Relaxed structures from a DFT study of Ga(iPr)3 adsorbed on bare Cu(111)

They can include metastable forms and reference structures, such as a clean host or a free molecule. Learned potentials proposed many of the starting structures, and made any amorphous part.

A slab (C9Cu108GaH21), relaxed in r2SCAN+rVV10 with the first 54 atoms held:
139
Lattice="13.0813 0 0 -6.5407 11.3288 0 0 0 30" pbc="T T F"
Cu 2.907 0 5
Cu 7.267 0 5
Cu 11.628 0 5
Cu 0.727 1.259 5
Cu 5.087 1.259 5
Cu 9.448 1.259 5
Cu -1.454 2.518 5
Cu 2.907 2.518 5
Cu 7.267 2.518 5
Cu 0.727 3.776 5
Cu 5.087 3.776 5
Cu 9.448 3.776 5
Cu -1.454 5.035 5
Cu 2.907 5.035 5
Cu 7.267 5.035 5
Cu -3.634 6.294 5
Cu 0.727 6.294 5
Cu 5.087 6.294 5
Cu -1.454 7.553 5
Cu 2.907 7.553 5
Cu 7.267 7.553 5
Cu -3.634 8.811 5
Cu 0.727 8.811 5
Cu 5.087 8.811 5
Cu -5.814 10.07 5
Cu -1.454 10.07 5
Cu 2.907 10.07 5
Cu 1.454 0 7.056
Cu 5.814 0 7.056
Cu 10.174 0 7.056
Cu -0.727 1.259 7.056
Cu 3.634 1.259 7.056
Cu 7.994 1.259 7.056
Cu 1.454 2.518 7.056
Cu 5.814 2.518 7.056
Cu 10.174 2.518 7.056
Cu -0.727 3.776 7.056
Cu 3.634 3.776 7.056
Cu 7.994 3.776 7.056
Cu -2.907 5.035 7.056
Cu 1.454 5.035 7.056
Cu 5.814 5.035 7.056
Cu -0.727 6.294 7.056
Cu 3.634 6.294 7.056
Cu 7.994 6.294 7.056
Cu -2.907 7.553 7.056
Cu 1.454 7.553 7.056
Cu 5.814 7.553 7.056
Cu -5.087 8.811 7.056
Cu -0.727 8.811 7.056
Cu 3.634 8.811 7.056
Cu -2.907 10.07 7.056
Cu 1.454 10.07 7.056
Cu 5.814 10.07 7.056
Cu 2.174 1.245 9.091
Cu 6.536 1.249 9.097
Cu 10.893 1.249 9.104
Cu -0.008 2.51 9.104
Cu 4.363 2.519 9.112
Cu 8.713 2.507 9.098
Cu 2.172 3.771 9.116
Cu 6.507 3.764 9.137
Cu 10.893 3.76 9.092
Cu -0.009 5.024 9.069
Cu 4.351 5.019 9.117
Cu 8.716 5.018 9.093
Cu -2.184 6.282 9.099
Cu 2.187 6.266 9.119
Cu 6.535 6.277 9.098
Cu -0.003 7.536 9.101
Cu 4.353 7.538 9.101
Cu 8.717 7.539 9.096
Cu -2.185 8.799 9.101
Cu 2.172 8.8 9.094
Cu 6.533 8.8 9.098
Cu -4.371 10.053 9.096
Cu -0.007 10.06 9.099
Cu 4.35 10.058 9.097
Cu -2.19 11.317 9.094
Cu 2.173 11.318 9.1
Cu 6.53 11.312 9.094
Cu 0.712 1.232 11.125
Cu 5.089 1.225 11.113
Cu 9.432 1.244 11.141
Cu 2.877 2.462 11.1
Cu 7.255 2.501 11.134
Cu 9.439 3.759 11.143
Cu -1.472 5.007 11.125
Cu 7.281 5.021 11.125
Cu 0.734 6.267 11.134
Cu 5.096 6.312 11.119
Cu 9.437 6.277 11.133
Cu -1.464 7.541 11.137
Cu 7.269 7.546 11.131
Cu 2.891 7.551 11.132
Cu -3.643 8.793 11.138
Cu 0.722 8.801 11.132
Cu 5.077 8.807 11.136
Cu -1.461 10.051 11.138
Cu 2.899 10.059 11.138
Cu 7.257 10.054 11.14
Cu -3.644 11.297 11.132
Cu 0.721 11.311 11.14
Cu 5.076 11.313 11.137
Cu 11.607 2.498 11.15
Cu 0.696 3.772 11.157
Cu 2.909 5.011 11.224
Cu 5.041 3.794 11.295
C 4.285 4.262 13.168
H 3.249 4.655 13.237
Ga -0.073 5.081 13.219
H -1.282 7.334 13.396
H 3.561 2.214 13.523
H 5.116 6.279 13.457
H 1.252 2.941 13.742
H -1.126 2.234 13.78
H 6.238 4.97 13.842
H 5.278 2.44 13.85
C 4.299 2.925 13.909
C 5.186 5.268 13.878
H 1.042 7.848 14.098
C -0.815 6.703 14.172
C 0.547 3.527 14.344
C -0.65 2.641 14.68
H -2.718 5.748 14.657
C 0.299 7.511 14.828
H 4.9 5.343 14.938
H 4.077 3.088 14.974
H -1.417 3.184 15.24
C -1.904 6.283 15.154
H -0.339 1.787 15.295
H -0.111 8.405 15.314
H 2.116 4.654 15.383
C 1.255 4.018 15.605
H 0.822 6.934 15.596
H -2.339 7.163 15.644
H -1.51 5.636 15.943
H 1.618 3.169 16.197
H 0.579 4.591 16.245

The free adsorbate (C9GaH21), relaxed in r2SCAN+rVV10:
31
C9GaH21
Ga 0.035 -0.094 -0.164
C -2.194 -0.399 1.566
C -1.926 -0.313 0.058
C -2.803 0.758 -0.586
H -1.946 0.54 2.071
H -3.253 -0.595 1.768
H -1.62 -1.195 2.05
H -2.177 -1.286 -0.382
H -2.609 1.742 -0.155
H -3.867 0.542 -0.429
H -2.641 0.836 -1.663
C 0.377 -3.021 -0.116
C 1.177 -1.721 -0.063
C 2.264 -1.698 -1.141
H 1.027 -3.898 -0.014
H -0.149 -3.125 -1.07
H -0.376 -3.077 0.674
H 1.675 -1.663 0.916
H 2.88 -0.797 -1.089
H 2.933 -2.561 -1.052
H 1.831 -1.739 -2.145
C 2.055 1.729 0.776
C 0.998 1.637 -0.332
C 0.119 2.884 -0.35
H 2.666 2.632 0.664
H 1.592 1.784 1.766
H 2.732 0.872 0.778
H 1.53 1.574 -1.291
H -0.454 2.982 0.577
H 0.723 3.794 -0.448
H -0.597 2.874 -1.173

A slab (C9Cu108GaH21), relaxed in rev-vdW-DF2 with the first 54 atoms held:
139
Lattice="13.2553 0 0 -6.6277 11.4794 0 0 0 30.399" pbc="T T F"
Cu 2.946 0 5.066
Cu 7.364 0 5.066
Cu 11.783 0 5.066
Cu 0.737 1.276 5.066
Cu 5.155 1.276 5.066
Cu 9.574 1.276 5.066
Cu -1.473 2.551 5.066
Cu 2.946 2.551 5.066
Cu 7.364 2.551 5.066
Cu 0.737 3.826 5.066
Cu 5.155 3.826 5.066
Cu 9.574 3.826 5.066
Cu -1.473 5.102 5.066
Cu 2.946 5.102 5.066
Cu 7.364 5.102 5.066
Cu -3.682 6.378 5.066
Cu 0.737 6.378 5.066
Cu 5.155 6.378 5.066
Cu -1.473 7.654 5.066
Cu 2.946 7.654 5.066
Cu 7.364 7.654 5.066
Cu -3.682 8.928 5.066
Cu 0.737 8.928 5.066
Cu 5.155 8.928 5.066
Cu -5.891 10.204 5.066
Cu -1.473 10.204 5.066
Cu 2.946 10.204 5.066
Cu 1.473 0 7.15
Cu 5.891 0 7.15
Cu 10.309 0 7.15
Cu -0.737 1.276 7.15
Cu 3.682 1.276 7.15
Cu 8.1 1.276 7.15
Cu 1.473 2.551 7.15
Cu 5.891 2.551 7.15
Cu 10.309 2.551 7.15
Cu -0.737 3.826 7.15
Cu 3.682 3.826 7.15
Cu 8.1 3.826 7.15
Cu -2.946 5.102 7.15
Cu 1.473 5.102 7.15
Cu 5.891 5.102 7.15
Cu -0.737 6.378 7.15
Cu 3.682 6.378 7.15
Cu 8.1 6.378 7.15
Cu -2.946 7.654 7.15
Cu 1.473 7.654 7.15
Cu 5.891 7.654 7.15
Cu -5.155 8.928 7.15
Cu -0.737 8.928 7.15
Cu 3.682 8.928 7.15
Cu -2.946 10.204 7.15
Cu 1.473 10.204 7.15
Cu 5.891 10.204 7.15
Cu 2.199 1.259 9.215
Cu 6.617 1.253 9.213
Cu 11.038 1.264 9.229
Cu -0.021 2.534 9.229
Cu 4.411 2.531 9.212
Cu 8.83 2.537 9.219
Cu 2.198 3.809 9.214
Cu 6.618 3.809 9.212
Cu 11.04 3.813 9.231
Cu -0.019 5.087 9.228
Cu 4.408 5.086 9.216
Cu 8.831 5.076 9.225
Cu -2.216 6.353 9.232
Cu 2.201 6.36 9.216
Cu 6.617 6.361 9.216
Cu -0.007 7.637 9.214
Cu 4.406 7.636 9.217
Cu 8.827 7.635 9.216
Cu -2.221 8.913 9.214
Cu 2.199 8.911 9.217
Cu 6.615 8.911 9.215
Cu -4.429 10.188 9.215
Cu -0.009 10.186 9.218
Cu 4.406 10.187 9.218
Cu -2.218 11.46 9.216
Cu 2.202 11.466 9.224
Cu 6.614 11.463 9.218
Cu 0.725 1.245 11.264
Cu 5.138 1.246 11.286
Cu 9.552 1.249 11.3
Cu 2.939 2.526 11.274
Cu 7.339 2.515 11.26
Cu 11.747 2.536 11.344
Cu 0.733 3.808 11.27
Cu 5.13 3.8 11.277
Cu 9.571 3.788 11.319
Cu -1.489 5.064 11.342
Cu 2.931 5.079 11.288
Cu 7.343 5.076 11.268
Cu 0.727 6.359 11.28
Cu 5.137 6.351 11.286
Cu 9.545 6.358 11.275
Cu -1.482 7.638 11.267
Cu 2.93 7.628 11.289
Cu 7.342 7.628 11.285
Cu -3.697 8.906 11.281
Cu 0.723 8.905 11.29
Cu 5.137 8.898 11.284
Cu -1.487 10.178 11.289
Cu 2.926 10.176 11.286
Cu 7.351 10.171 11.281
Cu 5.136 11.446 11.28
Cu -3.694 11.45 11.283
Cu 0.72 11.452 11.29
H 7.601 4.049 13.333
H 0.615 1.587 13.36
H -1.19 5.769 13.386
H 11.788 0.179 13.56
H -3.661 6.367 13.655
Ga 10.846 3.462 13.869
H 8.756 1.965 14.201
H 0.786 3.131 14.218
C 0.387 2.11 14.317
C -1.779 5.391 14.259
C 7.81 3.884 14.411
C -2.934 6.36 14.492
C 11.655 0.61 14.576
C -1.102 2.049 14.617
C 8.996 2.953 14.635
H -2.575 7.399 14.618
H 10.588 0.508 14.822
H 6.883 3.464 14.847
H 7.964 4.877 14.857
H 0.985 1.581 15.085
H 0.084 4.809 15.285
H 5.6 11.435 15.26
H -3.499 6.097 15.4
C -0.826 5.399 15.46
H -1.234 2.425 15.655
H -0.508 6.432 15.695
C 9.211 2.787 16.15
H 9.96 2.024 16.401
H -1.315 4.999 16.364
H 8.265 2.488 16.64
H 9.525 3.734 16.621

A slab (C9Cu108GaH21), relaxed in vdW-DF2 with the first 54 atoms held:
139
Lattice="13.7917 0 0 -6.8958 11.9439 0 0 0 31.629" pbc="T T F"
Cu 3.065 0 5.271
Cu 7.662 0 5.271
Cu 12.259 0 5.271
Cu 0.766 1.327 5.271
Cu 5.363 1.327 5.271
Cu 9.961 1.327 5.271
Cu -1.533 2.655 5.271
Cu 3.065 2.655 5.271
Cu 7.662 2.655 5.271
Cu 0.767 3.981 5.271
Cu 5.363 3.981 5.271
Cu 9.961 3.981 5.271
Cu -1.533 5.308 5.271
Cu 3.065 5.308 5.271
Cu 7.662 5.308 5.271
Cu -3.831 6.636 5.271
Cu 0.766 6.636 5.271
Cu 5.363 6.636 5.271
Cu -1.533 7.963 5.271
Cu 3.065 7.963 5.271
Cu 7.662 7.963 5.271
Cu -3.831 9.289 5.271
Cu 0.767 9.289 5.271
Cu 5.363 9.289 5.271
Cu -6.13 10.617 5.271
Cu -1.533 10.617 5.271
Cu 3.065 10.617 5.271
Cu 1.533 0 7.439
Cu 6.13 0 7.439
Cu 10.726 0 7.439
Cu -0.766 1.327 7.439
Cu 3.831 1.327 7.439
Cu 8.428 1.327 7.439
Cu 1.533 2.655 7.439
Cu 6.13 2.655 7.439
Cu 10.726 2.655 7.439
Cu -0.766 3.981 7.439
Cu 3.831 3.981 7.439
Cu 8.428 3.981 7.439
Cu -3.065 5.308 7.439
Cu 1.533 5.308 7.439
Cu 6.13 5.308 7.439
Cu -0.767 6.636 7.439
Cu 3.831 6.636 7.439
Cu 8.428 6.636 7.439
Cu -3.065 7.963 7.439
Cu 1.533 7.963 7.439
Cu 6.13 7.963 7.439
Cu -5.363 9.289 7.439
Cu -0.767 9.289 7.439
Cu 3.831 9.289 7.439
Cu -3.065 10.617 7.439
Cu 1.533 10.617 7.439
Cu 6.13 10.617 7.439
Cu 2.284 1.299 9.589
Cu 6.879 1.296 9.588
Cu 11.476 1.299 9.589
Cu -0.016 2.626 9.587
Cu 4.584 2.626 9.588
Cu 9.178 2.625 9.588
Cu 2.284 3.953 9.588
Cu 6.88 3.954 9.587
Cu 11.48 3.954 9.587
Cu -0.016 5.281 9.59
Cu 4.583 5.28 9.588
Cu 9.178 5.283 9.586
Cu -2.314 6.609 9.59
Cu 2.283 6.608 9.588
Cu 6.878 6.61 9.587
Cu -0.017 7.937 9.589
Cu 4.579 7.933 9.588
Cu 9.178 7.937 9.589
Cu -2.314 9.262 9.591
Cu 2.282 9.261 9.59
Cu 6.879 9.261 9.587
Cu -4.611 10.589 9.587
Cu -0.015 10.588 9.591
Cu 4.58 10.589 9.59
Cu -2.312 11.915 9.589
Cu 2.282 11.915 9.591
Cu 6.88 11.916 9.589
Cu 0.745 1.288 11.746
Cu 3.046 2.612 11.745
Cu 7.632 2.61 11.738
Cu 0.745 3.937 11.738
Cu 9.938 3.943 11.73
Cu 3.044 5.268 11.745
Cu 7.634 5.27 11.738
Cu 0.744 6.598 11.744
Cu 9.936 6.598 11.746
Cu 5.339 9.244 11.742
Cu 3.039 10.573 11.75
Cu 7.643 10.57 11.736
Cu -3.852 11.9 11.746
Cu 5.34 11.903 11.744
Cu 5.34 1.284 11.752
Cu 9.937 1.284 11.754
Cu 12.236 2.61 11.754
Cu 5.339 3.94 11.751
Cu -1.558 5.268 11.751
Cu 5.339 6.594 11.751
Cu -1.555 7.921 11.753
Cu 3.041 7.921 11.752
Cu 7.638 7.92 11.751
Cu -3.853 9.248 11.752
Cu 0.742 9.248 11.753
Cu -1.555 10.574 11.752
Cu 0.743 11.902 11.753
H 5.669 11.618 14.296
H 9.528 4.145 14.366
H 1.006 1.226 14.471
H 0.883 4.129 14.465
H -1.505 4.972 14.545
H 9.849 1.628 14.642
H 8.115 3.358 15.076
C 9.177 3.589 15.243
H 0.787 5.732 15.203
C 0.488 4.682 15.325
C 5.687 11.608 15.394
C 10 2.31 15.493
Ga 12.038 2.618 15.537
C -1.042 4.552 15.451
C 0.893 1.09 15.554
H 6.277 10.73 15.689
H 4.66 11.447 15.73
H 1.45 0.181 15.818
C 13.198 0.965 15.953
H 1.384 1.935 16.04
H 9.229 4.271 16.098
H 0.996 4.301 16.216
H -1.242 6.407 16.602
H 8.438 1.369 16.714
H -2.653 5.354 16.734
C -1.562 5.359 16.666
C 9.512 1.588 16.773
H 10.029 0.64 16.94
H 13.145 0.917 17.052
H -1.167 4.963 17.608
H 9.662 2.209 17.663

The free adsorbate (C9GaH21), relaxed in rev-vdW-DF2:
31
C9GaH21
Ga -0.311 -0.258 0.152
C 1.429 -0.979 -2.09
C 0.385 -1.609 -1.159
C 0.952 -2.847 -0.455
H 2.309 -0.625 -1.53
H 1.794 -1.713 -2.832
H 1.028 -0.121 -2.652
H -0.481 -1.923 -1.769
H 1.816 -2.593 0.179
H 1.301 -3.596 -1.19
H 0.207 -3.346 0.186
C -2.708 1.142 1.222
C -2.252 0.243 0.072
C -2.54 0.89 -1.291
H -3.782 1.39 1.14
H -2.158 2.098 1.229
H -2.554 0.672 2.205
H -2.813 -0.709 0.119
H -2.259 0.238 -2.133
H -3.614 1.126 -1.403
H -1.994 1.841 -1.412
C 1.228 2.097 0.711
C 0.91 0.752 1.384
C 2.194 0.017 1.774
H 1.853 2.73 1.367
H 1.792 1.96 -0.227
H 0.321 2.675 0.471
H 0.328 0.96 2.299
H 2.805 -0.228 0.891
H 2.823 0.639 2.437
H 1.992 -0.926 2.305

The free adsorbate (C9GaH21), relaxed in vdW-DF2:
31
C9GaH21
Ga -0.323 -0.272 0.163
C 1.423 -1.002 -2.121
C 0.398 -1.657 -1.165
C 1.003 -2.893 -0.459
H 2.297 -0.628 -1.578
H 1.789 -1.726 -2.86
H 0.994 -0.162 -2.675
H -0.464 -1.986 -1.757
H 1.863 -2.621 0.159
H 1.351 -3.631 -1.193
H 0.277 -3.396 0.186
C -2.753 1.172 1.221
C -2.299 0.261 0.062
C -2.577 0.915 -1.314
H -3.817 1.426 1.135
H -2.197 2.115 1.23
H -2.607 0.699 2.196
H -2.865 -0.678 0.109
H -2.306 0.259 -2.146
H -3.641 1.162 -1.425
H -2.02 1.851 -1.434
C 1.248 2.128 0.744
C 0.931 0.764 1.412
C 2.225 0.015 1.79
H 1.874 2.748 1.398
H 1.797 1.998 -0.194
H 0.342 2.701 0.522
H 0.359 0.962 2.326
H 2.825 -0.223 0.906
H 2.854 0.625 2.452
H 2.019 -0.925 2.309

A slab (C9Cu108GaH21), relaxed in rev-vdW-DF2 with the first 54 atoms held:
139
Lattice="13.2553 0 0 -6.6277 11.4794 0 0 0 30.399" pbc="T T F"
Cu 2.946 0 5.066
Cu 7.364 0 5.066
Cu 11.783 0 5.066
Cu 0.737 1.276 5.066
Cu 5.155 1.276 5.066
Cu 9.574 1.276 5.066
Cu -1.473 2.551 5.066
Cu 2.946 2.551 5.066
Cu 7.364 2.551 5.066
Cu 0.737 3.826 5.066
Cu 5.155 3.826 5.066
Cu 9.574 3.826 5.066
Cu -1.473 5.102 5.066
Cu 2.946 5.102 5.066
Cu 7.364 5.102 5.066
Cu -3.682 6.378 5.066
Cu 0.737 6.378 5.066
Cu 5.155 6.378 5.066
Cu -1.473 7.654 5.066
Cu 2.946 7.654 5.066
Cu 7.364 7.654 5.066
Cu -3.682 8.928 5.066
Cu 0.737 8.928 5.066
Cu 5.155 8.928 5.066
Cu -5.891 10.204 5.066
Cu -1.473 10.204 5.066
Cu 2.946 10.204 5.066
Cu 1.473 0 7.15
Cu 5.891 0 7.15
Cu 10.309 0 7.15
Cu -0.737 1.276 7.15
Cu 3.682 1.276 7.15
Cu 8.1 1.276 7.15
Cu 1.473 2.551 7.15
Cu 5.891 2.551 7.15
Cu 10.309 2.551 7.15
Cu -0.737 3.826 7.15
Cu 3.682 3.826 7.15
Cu 8.1 3.826 7.15
Cu -2.946 5.102 7.15
Cu 1.473 5.102 7.15
Cu 5.891 5.102 7.15
Cu -0.737 6.378 7.15
Cu 3.682 6.378 7.15
Cu 8.1 6.378 7.15
Cu -2.946 7.654 7.15
Cu 1.473 7.654 7.15
Cu 5.891 7.654 7.15
Cu -5.155 8.928 7.15
Cu -0.737 8.928 7.15
Cu 3.682 8.928 7.15
Cu -2.946 10.204 7.15
Cu 1.473 10.204 7.15
Cu 5.891 10.204 7.15
Cu 2.2 1.259 9.218
Cu 6.618 1.258 9.215
Cu 11.037 1.262 9.22
Cu -0.008 2.533 9.206
Cu 8.826 2.533 9.216
Cu 4.423 2.554 9.243
Cu 2.194 3.81 9.226
Cu 6.597 3.808 9.248
Cu 11.039 3.808 9.204
Cu -0.005 5.087 9.204
Cu 4.42 5.067 9.239
Cu 8.827 5.083 9.216
Cu -2.217 6.356 9.217
Cu 2.201 6.359 9.224
Cu 6.615 6.359 9.216
Cu -0.009 7.634 9.222
Cu 4.404 7.632 9.218
Cu 8.825 7.641 9.214
Cu -2.22 8.911 9.219
Cu 2.197 8.912 9.219
Cu 6.614 8.913 9.218
Cu -4.432 10.185 9.217
Cu -0.012 10.184 9.219
Cu 4.406 10.186 9.22
Cu -2.222 11.466 9.217
Cu 2.199 11.458 9.216
Cu 6.615 11.462 9.218
Cu 0.716 1.241 11.289
Cu 5.148 1.232 11.267
Cu 9.563 1.244 11.287
Cu 2.922 2.518 11.257
Cu 7.359 2.511 11.274
Cu 11.774 2.516 11.292
Cu 0.705 3.804 11.304
Cu 9.554 3.8 11.266
Cu -1.477 5.086 11.28
Cu 2.926 5.081 11.271
Cu 7.362 5.093 11.267
Cu 0.717 6.355 11.306
Cu 5.141 6.371 11.27
Cu 9.562 6.364 11.273
Cu -1.489 7.628 11.29
Cu 2.926 7.631 11.289
Cu 7.352 7.637 11.286
Cu -3.698 8.906 11.291
Cu 0.721 8.902 11.292
Cu 5.138 8.909 11.29
Cu -1.488 10.172 11.289
Cu 2.93 10.177 11.292
Cu 7.347 10.178 11.29
Cu -3.699 11.449 11.284
Cu 0.726 11.447 11.287
Cu 5.137 11.454 11.294
Cu 5.148 3.804 11.539
Ga -0.808 3.837 13.415
C 5.086 3.888 13.587
H 9.896 3.967 13.63
H 3.703 2.193 13.828
H 1.741 3.645 13.755
H 4.288 4.632 13.755
H 6.681 5.389 13.823
H 5.421 1.765 14.004
H 7.226 3.702 14.017
H 0.87 1.351 14.225
C 4.675 2.554 14.197
C 6.387 4.395 14.199
H -2.613 6.278 14.206
C 10.679 4.093 14.405
C 0.907 3.533 14.472
H 10.547 1.991 15.031
C 0.922 2.108 15.026
C -2.69 5.502 14.985
H 1.059 5.617 15.147
H 4.594 2.66 15.299
H 6.269 4.481 15.3
C 10.497 3.004 15.461
H 9.588 5.633 15.486
H 1.854 1.923 15.592
C 1.048 4.596 15.56
H 0.083 1.924 15.715
H -1.909 5.702 15.736
H 9.511 3.106 15.951
H 1.995 4.456 16.115
H 11.259 3.074 16.254
H 0.232 4.538 16.297

A slab (C9Cu108GaH21), relaxed in vdW-DF2 with the first 54 atoms held:
139
Lattice="13.7917 0 0 -6.8958 11.9439 0 0 0 31.629" pbc="T T F"
Cu 3.065 0 5.271
Cu 7.662 0 5.271
Cu 12.259 0 5.271
Cu 0.766 1.327 5.271
Cu 5.363 1.327 5.271
Cu 9.961 1.327 5.271
Cu -1.533 2.655 5.271
Cu 3.065 2.655 5.271
Cu 7.662 2.655 5.271
Cu 0.767 3.981 5.271
Cu 5.363 3.981 5.271
Cu 9.961 3.981 5.271
Cu -1.533 5.308 5.271
Cu 3.065 5.308 5.271
Cu 7.662 5.308 5.271
Cu -3.831 6.636 5.271
Cu 0.766 6.636 5.271
Cu 5.363 6.636 5.271
Cu -1.533 7.963 5.271
Cu 3.065 7.963 5.271
Cu 7.662 7.963 5.271
Cu -3.831 9.289 5.271
Cu 0.767 9.289 5.271
Cu 5.363 9.289 5.271
Cu -6.13 10.617 5.271
Cu -1.533 10.617 5.271
Cu 3.065 10.617 5.271
Cu 1.533 0 7.439
Cu 6.13 0 7.439
Cu 10.726 0 7.439
Cu -0.766 1.327 7.439
Cu 3.831 1.327 7.439
Cu 8.428 1.327 7.439
Cu 1.533 2.655 7.439
Cu 6.13 2.655 7.439
Cu 10.726 2.655 7.439
Cu -0.766 3.981 7.439
Cu 3.831 3.981 7.439
Cu 8.428 3.981 7.439
Cu -3.065 5.308 7.439
Cu 1.533 5.308 7.439
Cu 6.13 5.308 7.439
Cu -0.767 6.636 7.439
Cu 3.831 6.636 7.439
Cu 8.428 6.636 7.439
Cu -3.065 7.963 7.439
Cu 1.533 7.963 7.439
Cu 6.13 7.963 7.439
Cu -5.363 9.289 7.439
Cu -0.767 9.289 7.439
Cu 3.831 9.289 7.439
Cu -3.065 10.617 7.439
Cu 1.533 10.617 7.439
Cu 6.13 10.617 7.439
Cu 2.285 1.299 9.582
Cu 6.877 1.3 9.585
Cu 11.477 1.303 9.595
Cu -0.018 2.629 9.588
Cu 9.173 2.623 9.581
Cu 4.599 2.654 9.622
Cu 2.278 3.956 9.593
Cu 6.852 3.951 9.626
Cu 11.482 3.953 9.584
Cu -0.011 5.286 9.559
Cu 4.597 5.258 9.614
Cu 9.175 5.274 9.581
Cu -2.31 6.599 9.59
Cu 2.278 6.606 9.597
Cu 6.874 6.603 9.587
Cu -0.008 7.926 9.594
Cu 4.575 7.929 9.591
Cu 9.175 7.94 9.581
Cu -2.315 9.265 9.583
Cu 2.281 9.26 9.59
Cu 6.875 9.262 9.589
Cu -4.618 10.59 9.588
Cu -0.015 10.585 9.59
Cu 4.579 10.586 9.591
Cu -2.319 11.922 9.585
Cu 2.283 11.913 9.587
Cu 6.876 11.916 9.588
Cu 0.738 1.281 11.744
Cu 5.348 1.267 11.719
Cu 3.027 2.604 11.705
Cu 7.65 2.596 11.73
Cu 9.935 3.934 11.727
Cu -1.547 5.251 11.742
Cu 3.051 5.27 11.713
Cu 7.652 5.282 11.717
Cu 5.343 6.609 11.729
Cu 9.933 6.601 11.723
Cu -1.56 7.942 11.724
Cu 7.638 7.929 11.748
Cu -3.859 9.251 11.749
Cu -1.558 10.574 11.748
Cu -3.858 11.899 11.747
Cu 0.747 11.892 11.749
Cu 9.94 1.28 11.752
Cu 12.229 2.604 11.777
Cu 0.714 3.943 11.757
Cu 0.727 6.589 11.816
Cu 3.029 7.917 11.755
Cu 0.746 9.241 11.755
Cu 5.334 9.252 11.752
Cu 3.038 10.571 11.753
Cu 7.635 10.576 11.753
Cu 5.338 11.901 11.75
Cu 5.359 3.93 12.212
Ga -0.256 5.098 14.014
C 5.323 3.988 14.304
H 2.145 4.171 14.382
H -2.706 5.95 14.353
H 3.825 2.391 14.523
H 4.59 4.784 14.459
H 7.027 5.362 14.524
H 5.495 1.842 14.709
H 7.453 3.655 14.706
H -1.309 7.989 14.732
C 4.809 2.673 14.902
C 6.675 4.399 14.902
H 0.683 2.235 14.994
C 1.343 4.33 15.107
C -1.88 5.891 15.067
C -1.545 7.313 15.559
C 0.97 2.977 15.745
H 2.107 6.312 15.682
H 11.249 3.947 15.857
H 4.725 2.776 15.996
H 6.579 4.488 15.996
C 1.815 5.366 16.148
H -2.403 7.742 16.095
C -2.282 4.947 16.217
H -0.696 7.318 16.249
H 1.827 2.568 16.298
H 0.144 3.073 16.454
H 2.689 4.985 16.693
H 10.633 5.345 16.744
H 1.04 5.582 16.889
H -1.482 4.842 16.955
